Relaxed structures from a DFT study of the (22-43)[1-100] symmetric tilt grain boundary in hcp Ti

They can include metastable forms and reference structures, such as a clean host or a free molecule. Learned potentials proposed many of the starting structures, and made any amorphous part.

One form of the boundary (Ti80), relaxed in r2SCAN:
80
Lattice="5.0848 0 0 2.5424 10.2688 0 0 0 26.767" pbc="T T T"
Ti 4.208 8.543 0.046
Ti 0.82 1.088 0.427
Ti 1.666 3.773 0.751
Ti 5.961 6.496 1.019
Ti 6.807 9.181 1.344
Ti 3.419 1.726 1.724
Ti 4.243 4.437 2.045
Ti 3.418 7.084 2.443
Ti 4.264 9.823 2.604
Ti 0.845 2.394 3.117
Ti 1.656 5.058 3.452
Ti 5.909 7.732 3.703
Ti 4.287 0.168 3.902
Ti 3.443 2.998 4.312
Ti 4.266 5.57 4.928
Ti 3.445 8.31 4.987
Ti 1.738 0.776 5.139
Ti 1.273 3.746 6.021
Ti 1.74 6.398 6.113
Ti 4.551 1.628 6.316
Ti 5.928 9.105 6.263
Ti 2.116 1.68 7.577
Ti 3.743 4.233 7.577
Ti 4.242 6.974 7.577
Ti 3.367 9.588 7.577
Ti 4.551 1.628 8.837
Ti 5.928 9.105 8.891
Ti 1.74 6.398 9.041
Ti 1.273 3.746 9.133
Ti 1.738 0.776 10.015
Ti 4.266 5.57 10.225
Ti 3.445 8.31 10.167
Ti 3.443 2.998 10.842
Ti 4.287 0.168 11.252
Ti 5.909 7.732 11.451
Ti 1.656 5.058 11.702
Ti 0.845 2.394 12.037
Ti 4.264 9.823 12.55
Ti 3.418 7.084 12.711
Ti 4.243 4.437 13.109
Ti 3.419 1.726 13.43
Ti 6.807 9.181 13.81
Ti 5.961 6.496 14.135
Ti 1.666 3.773 14.402
Ti 0.82 1.088 14.727
Ti 4.208 8.543 15.107
Ti 3.384 5.832 15.428
Ti 4.209 3.184 15.826
Ti 3.363 0.446 15.988
Ti 6.783 7.875 16.5
Ti 5.971 5.211 16.835
Ti 1.718 2.537 17.086
Ti 3.34 10.101 17.285
Ti 4.184 7.271 17.696
Ti 3.361 4.699 18.312
Ti 4.182 1.959 18.37
Ti 5.889 9.493 18.522
Ti 6.354 6.523 19.405
Ti 5.887 3.87 19.496
Ti 1.699 1.164 19.647
Ti 3.076 8.641 19.7
Ti 4.26 0.681 20.96
Ti 3.385 3.295 20.96
Ti 3.884 6.036 20.96
Ti 5.511 8.589 20.96
Ti 3.076 8.641 22.221
Ti 1.699 1.164 22.274
Ti 5.887 3.87 22.424
Ti 6.354 6.523 22.516
Ti 5.889 9.493 23.399
Ti 4.182 1.959 23.55
Ti 3.361 4.699 23.609
Ti 4.184 7.271 24.225
Ti 3.34 10.101 24.636
Ti 1.718 2.537 24.835
Ti 5.971 5.211 25.086
Ti 6.783 7.875 25.42
Ti 3.363 0.446 25.933
Ti 4.209 3.184 26.095
Ti 3.384 5.832 26.492

One form of the boundary (Ti76), relaxed in r2SCAN:
76
Lattice="5.0848 0 0 2.5424 10.2688 0 0 0 25.4959" pbc="T T T"
Ti 2.127 4.432 0.33
Ti 2.954 7.19 0.669
Ti 7.233 9.866 1.083
Ti 5.578 2.285 1.265
Ti 4.596 5.107 1.649
Ti 5.496 7.747 2.051
Ti 2.111 0.099 2.38
Ti 3.054 2.825 2.521
Ti 2.142 5.695 2.895
Ti 2.832 8.277 3.55
Ti 4.861 0.807 3.656
Ti 5.44 3.601 3.734
Ti 5.248 6.818 4.697
Ti 2.144 2.055 5.032
Ti 3.338 4.613 5.014
Ti 5.495 9.587 5.008
Ti 4.686 2.055 6.076
Ti 5.88 4.613 6.094
Ti 2.953 9.587 6.1
Ti 2.706 6.818 6.411
Ti 2.898 3.601 7.374
Ti 2.318 0.807 7.452
Ti 5.374 8.277 7.558
Ti 4.684 5.695 8.213
Ti 5.597 2.825 8.587
Ti 4.653 0.099 8.728
Ti 2.953 7.747 9.057
Ti 2.054 5.107 9.459
Ti 3.036 2.285 9.843
Ti 4.691 9.866 10.025
Ti 5.496 7.19 10.439
Ti 4.67 4.432 10.778
Ti 0.431 1.655 11.115
Ti 7.254 9.246 11.401
Ti 2.949 6.498 11.74
Ti 2.135 3.771 12.116
Ti 2.916 1.023 12.455
Ti 4.654 8.614 12.741
Ti 5.5 5.836 13.078
Ti 4.673 3.078 13.417
Ti 0.394 0.403 13.831
Ti 2.049 7.984 14.013
Ti 3.031 5.161 14.397
Ti 2.132 2.521 14.799
Ti 5.516 10.169 15.128
Ti 4.573 7.444 15.269
Ti 5.485 4.574 15.643
Ti 4.796 1.991 16.298
Ti 2.767 9.462 16.404
Ti 2.187 6.668 16.482
Ti 2.379 3.451 17.445
Ti 2.132 0.682 17.756
Ti 4.289 5.656 17.762
Ti 5.483 8.214 17.78
Ti 4.674 0.682 18.848
Ti 1.747 5.656 18.842
Ti 2.941 8.214 18.824
Ti 4.921 3.451 19.159
Ti 4.729 6.668 20.122
Ti 5.309 9.462 20.2
Ti 2.253 1.991 20.306
Ti 2.943 4.574 20.961
Ti 2.03 7.444 21.335
Ti 2.974 10.169 21.476
Ti 4.674 2.521 21.805
Ti 5.574 5.161 22.207
Ti 4.591 7.984 22.591
Ti 2.937 0.403 22.773
Ti 2.131 3.078 23.187
Ti 2.957 5.836 23.526
Ti 7.197 8.614 23.863
Ti 0.373 1.023 24.149
Ti 4.678 3.771 24.487
Ti 5.492 6.498 24.864
Ti 4.711 9.246 25.203
Ti 2.973 1.655 25.489

One form of the boundary (Ti76), relaxed in r2SCAN:
76
Lattice="5.0848 0 0 2.5424 10.2688 0 0 0 25.4961" pbc="T T T"
Ti 2.148 0.403 0.178
Ti 2.953 3.078 0.592
Ti 2.127 5.837 0.93
Ti 2.973 8.614 1.267
Ti 4.711 1.023 1.553
Ti 5.492 3.771 1.892
Ti 4.678 6.498 2.268
Ti 5.458 9.246 2.608
Ti 2.112 1.655 2.894
Ti 2.958 4.432 3.23
Ti 2.131 7.191 3.569
Ti 2.936 9.866 3.983
Ti 4.592 2.285 4.165
Ti 5.574 5.107 4.548
Ti 4.674 7.748 4.951
Ti 2.974 0.099 5.281
Ti 2.031 2.825 5.421
Ti 2.943 5.695 5.795
Ti 2.254 8.278 6.45
Ti 0.224 0.807 6.556
Ti 4.73 3.602 6.634
Ti 4.922 6.818 7.597
Ti 2.942 2.055 7.932
Ti 1.748 4.613 7.915
Ti 4.674 9.588 7.909
Ti 5.485 2.055 8.976
Ti 4.29 4.613 8.994
Ti 7.217 9.588 9
Ti 2.38 6.818 9.312
Ti 2.188 3.602 10.275
Ti 2.767 0.807 10.352
Ti 4.797 8.278 10.459
Ti 5.486 5.695 11.114
Ti 4.573 2.825 11.487
Ti 0.431 0.099 11.628
Ti 2.132 7.748 11.958
Ti 3.031 5.107 12.36
Ti 2.049 2.285 12.743
Ti 5.479 9.866 12.926
Ti 4.674 7.191 13.34
Ti 5.5 4.432 13.678
Ti 4.654 1.655 14.015
Ti 2.916 9.246 14.301
Ti 2.135 6.498 14.641
Ti 2.95 3.771 15.016
Ti 2.169 1.023 15.356
Ti 5.515 8.614 15.642
Ti 4.669 5.837 15.978
Ti 5.496 3.078 16.317
Ti 4.691 0.403 16.731
Ti 3.036 7.983 16.913
Ti 2.053 5.161 17.296
Ti 2.953 2.521 17.699
Ti 4.653 10.169 18.029
Ti 5.597 7.444 18.17
Ti 4.684 4.574 18.543
Ti 5.373 1.991 19.198
Ti 7.403 9.462 19.304
Ti 2.897 6.667 19.382
Ti 2.705 3.451 20.345
Ti 2.953 0.681 20.657
Ti 5.88 5.655 20.663
Ti 4.685 8.214 20.68
Ti 0.411 0.681 21.748
Ti 3.337 5.655 21.742
Ti 2.143 8.214 21.724
Ti 5.248 3.451 22.06
Ti 5.439 6.667 23.023
Ti 4.86 9.462 23.1
Ti 2.83 1.991 23.207
Ti 2.142 4.574 23.862
Ti 3.054 7.444 24.235
Ti 7.196 10.169 24.376
Ti 5.496 2.521 24.706
Ti 4.596 5.161 25.108
Ti 5.578 7.983 25.491

One form of the boundary (Ti150), relaxed in r2SCAN:
150
Lattice="10.1696 0 0 2.5424 10.2688 0 0 0 25.1122" pbc="T T T"
Ti 5.581 4.773 0.175
Ti 10.603 4.838 0.259
Ti 4.676 7.41 0.636
Ti 9.702 7.446 0.624
Ti 5.525 10.111 0.831
Ti 10.65 10.146 0.876
Ti 2.142 2.574 0.965
Ti 7.214 2.611 1.038
Ti 3.009 5.294 1.514
Ti 7.789 5.246 1.98
Ti 2.126 7.926 1.971
Ti 7.193 7.987 1.964
Ti 0.395 0.425 2.132
Ti 5.484 0.46 2.095
Ti 9.891 3.174 2.16
Ti 4.956 3.285 2.386
Ti 10.227 6.217 3.106
Ti 5.232 6.125 3.232
Ti 3.038 1.324 3.281
Ti 8.071 1.412 3.344
Ti 4.643 8.825 3.253
Ti 9.724 8.895 3.274
Ti 1.76 4.069 3.491
Ti 9.155 4.125 4.373
Ti 7.739 6.781 4.566
Ti 5.521 1.637 4.654
Ti 0.455 1.754 4.674
Ti 4.097 4.097 4.7
Ti 2.645 6.695 4.654
Ti 7.136 9.43 4.654
Ti 12.235 9.42 4.653
Ti 6.712 4.132 5.239
Ti 3.001 1.311 5.905
Ti 8.035 1.315 5.928
Ti 1.753 4.144 5.939
Ti 10.141 6.162 6.112
Ti 4.553 8.879 6.073
Ti 9.663 8.85 6.059
Ti 5.109 6.177 6.199
Ti 9.606 3.297 6.936
Ti 4.736 3.265 7.005
Ti 0.29 0.518 7.174
Ti 5.391 0.458 7.199
Ti 2.044 7.98 7.296
Ti 7.14 8.038 7.334
Ti 7.825 5.366 7.66
Ti 2.925 5.397 7.877
Ti 2.05 2.616 8.241
Ti 7.091 2.617 8.216
Ti 5.473 10.167 8.473
Ti 10.555 10.161 8.454
Ti 4.607 7.464 8.715
Ti 9.657 7.453 8.665
Ti 10.546 4.813 8.988
Ti 5.484 4.801 9.155
Ti 4.591 2.046 9.532
Ti 9.692 2.041 9.514
Ti 2.903 9.562 9.693
Ti 7.991 9.57 9.736
Ti 2.058 6.868 10.096
Ti 7.175 6.868 10.067
Ti 7.985 4.155 10.381
Ti 2.849 4.135 10.453
Ti 2.087 1.361 10.824
Ti 7.162 1.439 10.813
Ti 10.474 8.952 11.012
Ti 5.427 8.908 11.059
Ti 9.742 6.157 11.378
Ti 4.575 6.151 11.469
Ti 10.528 3.456 11.805
Ti 5.396 3.479 11.866
Ti 4.64 0.745 12.115
Ti 9.71 0.767 12.118
Ti 2.897 8.32 12.312
Ti 8.036 8.254 12.384
Ti 7.131 5.496 12.731
Ti 2.109 5.431 12.815
Ti 3.01 2.823 13.18
Ti 8.036 2.858 13.192
Ti 2.062 0.123 13.432
Ti 7.187 0.158 13.387
Ti 10.57 7.695 13.521
Ti 5.498 7.658 13.595
Ti 9.703 4.974 14.07
Ti 5.519 2.282 14.52
Ti 10.586 2.343 14.528
Ti 4.923 5.023 14.536
Ti 2.821 7.095 14.716
Ti 7.228 9.809 14.651
Ti 12.317 9.844 14.688
Ti 7.756 6.984 14.942
Ti 2.485 4.052 15.662
Ti 2.988 1.374 15.83
Ti 8.069 1.444 15.809
Ti 7.48 4.144 15.788
Ti 9.674 8.945 15.837
Ti 4.641 8.856 15.9
Ti 10.952 6.2 16.047
Ti 3.558 6.143 16.929
Ti 4.973 3.488 17.122
Ti 0.477 0.848 17.209
Ti 5.576 0.839 17.21
Ti 10.067 3.574 17.21
Ti 12.257 8.515 17.23
Ti 7.191 8.632 17.21
Ti 8.615 6.172 17.256
Ti 6 6.136 17.795
Ti 10.959 6.125 18.495
Ti 4.677 8.953 18.484
Ti 9.711 8.958 18.461
Ti 3.049 1.419 18.615
Ti 8.159 1.39 18.629
Ti 2.571 4.107 18.668
Ti 7.603 4.092 18.755
Ti 3.106 6.971 19.492
Ti 7.976 7.003 19.561
Ti 12.422 9.751 19.73
Ti 7.321 9.811 19.755
Ti 5.572 2.23 19.89
Ti 10.669 2.289 19.852
Ti 4.887 4.903 20.216
Ti 9.787 4.872 20.433
Ti 5.621 7.651 20.772
Ti 10.662 7.652 20.797
Ti 2.157 0.107 21.01
Ti 7.24 0.102 21.029
Ti 3.055 2.816 21.222
Ti 8.105 2.805 21.271
Ti 2.166 5.456 21.544
Ti 7.228 5.468 21.711
Ti 3.02 8.228 22.07
Ti 8.121 8.223 22.088
Ti 9.809 0.707 22.249
Ti 4.721 0.699 22.292
Ti 5.537 3.4 22.623
Ti 10.654 3.4 22.652
Ti 4.727 6.114 22.937
Ti 9.863 6.134 23.009
Ti 5.55 8.829 23.369
Ti 10.625 8.907 23.38
Ti 2.238 1.316 23.568
Ti 7.285 1.361 23.616
Ti 2.97 4.112 23.934
Ti 8.137 4.118 24.025
Ti 2.184 6.813 24.361
Ti 7.316 6.79 24.422
Ti 3.002 9.502 24.674
Ti 8.072 9.523 24.671
Ti 9.815 1.949 24.868
Ti 4.676 2.015 24.94

One form of the boundary (Ti80), relaxed in r2SCAN:
80
Lattice="5.0848 0 0 2.5424 10.2688 0 0 0 26.8026" pbc="T T T"
Ti 0.836 1.387 0.341
Ti 1.678 4.083 0.677
Ti 5.982 6.799 1.003
Ti 6.797 9.494 1.287
Ti 3.402 2.031 1.658
Ti 4.212 4.777 1.983
Ti 3.43 7.444 2.377
Ti 4.304 10.147 2.582
Ti 0.794 2.725 2.994
Ti 1.689 5.358 3.381
Ti 5.923 7.981 3.676
Ti 4.342 0.423 3.829
Ti 3.408 3.285 4.223
Ti 4.122 5.863 4.853
Ti 1.643 1.157 5.047
Ti 3.57 8.645 4.961
Ti 1.438 4.393 6.013
Ti 4.627 2.18 6.325
Ti 6.746 7.15 6.307
Ti 5.971 9.888 6.335
Ti 2.085 2.18 7.403
Ti 4.203 7.15 7.421
Ti 3.429 9.888 7.393
Ti 3.98 4.393 7.715
Ti 4.185 1.157 8.681
Ti 6.112 8.645 8.767
Ti 1.58 5.863 8.875
Ti 0.866 3.285 9.505
Ti 1.799 0.423 9.899
Ti 3.38 7.981 10.052
Ti 4.232 5.358 10.348
Ti 3.337 2.725 10.734
Ti 6.846 10.147 11.146
Ti 5.972 7.444 11.351
Ti 1.669 4.777 11.745
Ti 0.86 2.031 12.07
Ti 4.255 9.494 12.441
Ti 3.44 6.799 12.725
Ti 4.221 4.083 13.051
Ti 3.378 1.387 13.387
Ti 6.791 8.882 13.743
Ti 5.949 6.186 14.078
Ti 1.645 3.47 14.404
Ti 0.83 0.774 14.689
Ti 4.225 8.238 15.059
Ti 3.415 5.492 15.385
Ti 4.197 2.824 15.779
Ti 3.324 0.122 15.983
Ti 6.833 7.544 16.395
Ti 5.938 4.911 16.782
Ti 1.705 2.288 17.078
Ti 3.286 9.846 17.23
Ti 4.219 6.984 17.625
Ti 3.505 4.406 18.255
Ti 4.057 1.624 18.362
Ti 5.984 9.111 18.448
Ti 6.189 5.876 19.414
Ti 1.656 0.381 19.736
Ti 0.882 3.119 19.708
Ti 3 8.089 19.726
Ti 4.199 0.381 20.795
Ti 3.424 3.119 20.823
Ti 5.542 8.089 20.804
Ti 3.647 5.876 21.117
Ti 3.442 9.111 22.083
Ti 1.515 1.624 22.168
Ti 6.048 4.406 22.276
Ti 6.762 6.984 22.906
Ti 5.828 9.846 23.3
Ti 4.247 2.288 23.453
Ti 3.396 4.911 23.749
Ti 4.291 7.544 24.136
Ti 0.781 0.122 24.548
Ti 1.655 2.824 24.752
Ti 5.958 5.492 25.146
Ti 6.767 8.238 25.471
Ti 3.373 0.774 25.842
Ti 4.187 3.47 26.126
Ti 3.406 6.186 26.452
Ti 4.249 8.882 26.788

The cleaved cell (Ti76, net moment 9.8 μB), relaxed in r2SCAN:
76
Lattice="5.0848 0 0 2.5424 10.2688 0 0 0 38.4959" pbc="T T F"
Ti 2.77 3.848 6.959
Ti 2.271 0.961 7.188
Ti 5.569 8.348 7.529
Ti 4.892 5.571 7.836
Ti 5.459 2.891 8.102
Ti 4.707 0.181 8.445
Ti 3.044 7.678 8.683
Ti 2.078 5.053 9.167
Ti 2.983 2.357 9.39
Ti 4.673 9.886 9.632
Ti 5.524 7.183 10.06
Ti 4.694 4.443 10.366
Ti 5.505 1.703 10.683
Ti 7.298 9.239 10.963
Ti 2.981 6.509 11.402
Ti 2.174 3.76 11.757
Ti 2.938 1.022 12.02
Ti 4.684 8.623 12.371
Ti 5.528 5.827 12.7
Ti 4.685 3.078 13.038
Ti 0.395 0.424 13.421
Ti 2.073 8.01 13.626
Ti 3.041 5.166 14.04
Ti 2.165 2.513 14.412
Ti 5.524 10.172 14.751
Ti 4.602 7.446 14.886
Ti 5.505 4.564 15.269
Ti 4.822 1.988 15.933
Ti 2.805 9.479 16.013
Ti 2.194 6.701 16.103
Ti 2.411 3.468 17.051
Ti 2.191 0.716 17.36
Ti 4.327 5.677 17.352
Ti 5.505 8.238 17.401
Ti 2.962 8.213 18.449
Ti 4.734 0.703 18.507
Ti 1.791 5.655 18.473
Ti 4.943 3.467 18.77
Ti 4.765 6.679 19.734
Ti 5.337 9.473 19.831
Ti 2.268 2.003 19.947
Ti 2.981 4.589 20.573
Ti 2.049 7.453 20.964
Ti 3.014 10.159 21.129
Ti 4.682 2.51 21.408
Ti 5.609 5.139 21.81
Ti 4.619 7.96 22.192
Ti 2.967 0.385 22.398
Ti 2.198 3.057 22.784
Ti 2.964 5.827 23.137
Ti 2.179 8.635 23.503
Ti 0.376 1.089 23.78
Ti 4.723 3.817 24.14
Ti 5.538 6.554 24.476
Ti 4.673 9.312 24.823
Ti 3.006 1.726 25.156
Ti 2.116 4.421 25.448
Ti 3.041 7.117 25.781
Ti 7.236 9.85 26.103
Ti 5.548 2.27 26.455
Ti 4.724 5.006 26.751
Ti 5.524 7.766 27.07
Ti 2.238 0.215 27.518
Ti 2.946 2.984 27.793
Ti 2.182 5.746 28.128
Ti 2.968 8.487 28.464
Ti 4.688 0.928 28.847
Ti 5.539 3.667 29.128
Ti 4.641 6.369 29.341
Ti 5.635 8.992 29.825
Ti 2.169 1.469 30.028
Ti 2.95 4.171 30.375
Ti 2.358 6.85 30.67
Ti 3.06 9.63 30.956
Ti 4.817 2.216 31.304
Ti 5.32 5.111 31.537

The cleaved cell (Ti76, net moment 5.1 μB), relaxed in r2SCAN:
76
Lattice="5.0848 0 0 2.5424 10.2688 0 0 0 38.4959" pbc="T T F"
Ti 0.234 0.315 6.717
Ti 2.266 7.69 6.953
Ti 3.04 4.834 7.292
Ti 2.354 2.058 7.579
Ti 5.478 9.641 7.873
Ti 4.704 6.935 8.23
Ti 5.611 4.186 8.434
Ti 4.631 1.562 8.912
Ti 2.99 9.122 9.13
Ti 2.128 6.38 9.413
Ti 2.97 3.686 9.795
Ti 2.16 0.952 10.113
Ti 5.495 8.462 10.456
Ti 4.77 5.7 10.742
Ti 5.511 2.987 11.173
Ti 4.725 0.233 11.487
Ti 2.985 7.746 11.786
Ti 2.159 5.037 12.166
Ti 3.011 2.31 12.479
Ti 4.652 9.885 12.804
Ti 5.551 7.17 13.114
Ti 4.663 4.47 13.448
Ti 0.448 1.756 13.789
Ti 7.219 9.316 14.09
Ti 2.973 6.572 14.443
Ti 2.189 3.83 14.78
Ti 2.919 1.093 15.145
Ti 4.709 8.646 15.429
Ti 5.514 5.848 15.768
Ti 4.721 3.088 16.136
Ti 0.416 0.414 16.52
Ti 2.061 7.995 16.731
Ti 3.06 5.179 17.091
Ti 2.14 2.545 17.498
Ti 5.54 10.197 17.805
Ti 4.59 7.477 17.953
Ti 5.51 4.613 18.343
Ti 4.815 2.021 18.981
Ti 2.785 9.492 19.094
Ti 2.227 6.685 19.185
Ti 2.401 3.481 20.148
Ti 2.181 0.714 20.425
Ti 4.337 5.666 20.449
Ti 5.507 8.225 20.468
Ti 2.963 8.245 21.514
Ti 4.725 0.724 21.566
Ti 1.79 5.687 21.57
Ti 4.956 3.479 21.872
Ti 4.74 6.709 22.813
Ti 5.34 9.482 22.908
Ti 2.281 2 22.996
Ti 2.969 4.571 23.655
Ti 2.061 7.466 24.032
Ti 2.992 10.185 24.182
Ti 4.708 2.52 24.522
Ti 5.592 5.176 24.866
Ti 4.606 8.019 25.292
Ti 2.951 0.422 25.475
Ti 2.139 3.066 25.887
Ti 2.976 5.818 26.218
Ti 2.15 8.635 26.54
Ti 0.371 1.01 26.927
Ti 4.759 3.771 27.159
Ti 5.506 6.58 27.488
Ti 4.779 9.337 27.976
Ti 3.027 1.767 28.266
Ti 2.097 4.508 28.603
Ti 3.042 7.239 28.784
Ti 7.135 9.87 29.336
Ti 5.596 2.326 29.491
Ti 4.616 5.021 29.636
Ti 5.412 7.578 30.138
Ti 2.064 0.177 30.449
Ti 3.051 2.981 30.724
Ti 2.534 5.783 31.055
Ti 5.648 4.029 31.779
